Relaxed point defects in Li2ZnF4 (C2/m)

Each is one defect in a periodic cell, named by the atoms that it adds and removes. Nearby atoms may have rearranged, and its site needn't be the most stable one. Unless it was free, the lattice is the bulk crystal's, which may come from another functional.

Mg in place of one Li atom (F40Li19MgZn10, charge +1), loosely relaxed in r2SCAN:
70
Lattice="-2.8994 0 9.4209 3.8636 -7.8748 4.7909 3.8636 7.8748 4.7909" pbc="T T T"
F 1.301 -0.001 1.63
Li 0.702 -1.65 2.468
Li 0.697 1.648 2.464
Zn -1.432 -0.001 4.732
Zn 3.823 1.628 4.849
Zn 3.822 -1.63 4.85
F 2.865 -0.001 5.596
F 2.876 -3.191 5.691
F 2.878 3.189 5.694
F 3.007 -6.327 5.787
F 3.005 6.328 5.785
F -0.258 -0.001 6.341
F 5.091 -4.671 6.371
F 5.045 -1.545 6.394
F 5.045 1.543 6.394
F 5.091 4.67 6.372
Li 1.53 -3.182 6.927
Li 1.556 -0.001 6.909
Li 1.53 3.18 6.926
Li -0.572 -1.583 7.279
Li -0.572 1.581 7.279
Li 4.737 -3.134 7.374
Li 4.755 -0.001 7.405
Li 4.736 3.133 7.373
F 1.211 -4.743 7.9
F 1.272 -1.587 7.859
F 1.272 1.585 7.859
F 1.211 4.74 7.901
F 3.39 -6.301 8.624
F 3.414 -3.186 8.607
F 3.402 -0.001 8.606
F 3.415 3.182 8.61
F 3.389 6.298 8.624
Zn -2.861 -0.001 9.406
Zn 2.402 -4.735 9.511
Zn 2.467 -1.607 9.453
Zn 2.466 1.605 9.453
Zn 2.402 4.733 9.51
F 1.356 0 10.289
F 1.436 -6.305 10.409
F 1.446 -3.115 10.392
F 1.444 3.115 10.391
F 1.436 6.303 10.408
F 3.578 -4.708 11.126
F 3.586 -1.537 11.104
F 3.584 1.535 11.105
F 3.577 4.706 11.126
Li 0.123 -3.236 11.634
Li 0.122 3.236 11.634
Li 5.436 -1.573 11.738
Li 5.433 1.571 11.737
Mg 0.205 -0.001 11.753
Li 3.257 -3.127 12.059
Li 3.344 -0.001 12.118
Li 3.257 3.126 12.06
F -0.216 -4.776 12.622
F -0.28 -1.634 12.595
F -0.28 1.634 12.595
F -0.216 4.775 12.622
F 5.102 -0.001 12.699
F 1.727 -0.003 13.07
F 1.977 -6.31 13.346
F 1.893 -3.109 13.288
F 1.892 3.109 13.288
F 1.979 6.306 13.347
Zn 0.993 -4.731 14.199
Zn 0.991 4.73 14.201
Li 3.98 -1.554 16.429
Li 3.982 1.552 16.431
F 3.649 -0.001 17.418

Mg in place of one Li atom (F40Li19MgZn10, charge -1), loosely relaxed in r2SCAN:
70
Lattice="-2.8994 0 9.4209 3.8636 -7.8748 4.7909 3.8636 7.8748 4.7909" pbc="T T T"
F 1.276 0.034 1.633
Li 0.709 -1.619 2.464
Li 0.705 1.678 2.466
Zn -1.441 -0.015 4.727
Zn 3.852 1.645 4.849
Zn 3.847 -1.584 4.852
F 2.906 -3.177 5.748
F 2.886 0.036 5.694
F 2.904 3.24 5.741
F 3.001 -6.284 5.807
F 3.001 6.345 5.805
F -0.255 -0.012 6.339
F 5.112 -4.652 6.372
F 5.091 -1.536 6.421
F 5.091 1.599 6.422
F 5.113 4.714 6.374
Li 1.534 -3.188 6.931
Li 1.556 -0.01 6.942
Li 1.538 3.168 6.929
Li 4.713 -3.114 7.343
Li -0.582 -1.597 7.26
Li 4.727 0.029 7.349
Li -0.584 1.574 7.258
Li 4.718 3.173 7.347
F 1.189 -4.751 7.892
F 1.237 -1.61 7.854
F 1.236 1.584 7.85
F 1.185 4.727 7.889
F 3.366 -6.308 8.602
F 3.4 -3.212 8.591
F 3.395 -0.017 8.577
F 3.395 3.183 8.586
F 3.364 6.282 8.598
Zn 2.46 -1.615 9.449
Zn -2.876 0.029 9.407
Zn 2.46 1.589 9.445
Zn 2.384 -4.744 9.51
Zn 2.384 4.719 9.507
F 1.319 -0.013 10.242
F 1.441 -6.319 10.428
F 1.453 -3.142 10.415
F 1.447 3.119 10.416
F 1.436 6.297 10.424
F 3.597 -4.722 11.11
F 3.62 -1.549 11.095
F 3.621 1.533 11.094
F 3.594 4.702 11.113
Li 0.142 -3.189 11.683
Li 5.444 -1.589 11.747
Mg 0.201 0.036 11.744
Li 5.439 1.57 11.743
Li 0.138 3.252 11.678
Li 3.244 -3.136 12.021
Li 3.246 3.114 12.025
Li 3.35 -0.011 12.088
F -0.25 -4.735 12.63
F -0.327 -1.596 12.582
F -0.33 1.661 12.586
F -0.252 4.792 12.629
F 5.101 -0.01 12.682
F 1.739 0.028 12.984
F 1.878 -3.119 13.225
F 1.883 3.178 13.231
F 1.943 -6.28 13.286
F 1.945 6.337 13.285
Zn 0.992 -4.694 14.2
Zn 0.995 4.755 14.199
Li 3.992 -1.532 16.47
Li 3.991 1.59 16.469
F 3.623 0.028 17.42

Mg in place of one Li atom (F40Li19MgZn10, atomic moments summing to 0.5 μB), loosely relaxed in r2SCAN:
70
Lattice="-2.8994 0 9.4209 3.8636 -7.8748 4.7909 3.8636 7.8748 4.7909" pbc="T T T"
F 1.286 0 1.641
Li 0.705 -1.65 2.467
Li 0.702 1.647 2.466
Zn -1.429 -0.001 4.731
Zn 3.825 -1.629 4.853
Zn 3.826 1.627 4.853
F 2.858 0.001 5.618
F 2.876 -3.202 5.707
F 2.877 3.201 5.706
F 3.003 -6.323 5.796
F 3.002 6.323 5.794
F -0.26 0 6.348
F 5.093 -4.672 6.381
F 5.054 -1.551 6.413
F 5.055 1.55 6.413
F 5.093 4.671 6.38
Li 1.531 -3.181 6.928
Li 1.559 -0.001 6.918
Li 1.532 3.18 6.927
Li -0.571 -1.583 7.28
Li -0.571 1.582 7.279
Li 4.734 -3.136 7.371
Li 4.753 -0.001 7.397
Li 4.734 3.134 7.371
F 1.21 -4.745 7.894
F 1.265 -1.591 7.853
F 1.264 1.589 7.852
F 1.21 4.742 7.893
F 3.391 -6.299 8.624
F 3.416 -3.192 8.608
F 3.405 -0.002 8.601
F 3.416 3.187 8.608
F 3.39 6.297 8.623
Zn -2.863 -0.001 9.406
Zn 2.4 -4.733 9.512
Zn 2.466 -1.607 9.454
Zn 2.465 1.606 9.453
Zn 2.402 4.73 9.509
F 1.341 0.001 10.269
F 1.437 -6.306 10.411
F 1.444 -3.124 10.397
F 1.442 3.126 10.396
F 1.436 6.306 10.41
F 3.583 -4.71 11.128
F 3.596 -1.538 11.11
F 3.595 1.537 11.112
F 3.582 4.71 11.13
Li 0.125 -3.23 11.644
Li 0.124 3.23 11.644
Li 5.435 -1.574 11.735
Li 5.433 1.573 11.734
Mg 0.202 -0.001 11.754
Li 3.258 -3.128 12.053
Li 3.346 -0.002 12.119
Li 3.257 3.125 12.054
F -0.22 -4.776 12.614
F -0.294 -1.639 12.584
F -0.293 1.638 12.586
F -0.221 4.774 12.615
F 5.11 -0.001 12.691
F 1.731 -0.003 13.042
F 1.977 -6.309 13.333
F 1.9 -3.125 13.274
F 1.899 3.122 13.274
F 1.978 6.306 13.334
Zn 0.993 -4.729 14.199
Zn 0.994 4.728 14.199
Li 3.979 -1.556 16.432
Li 3.981 1.554 16.434
F 3.65 -0.002 17.41
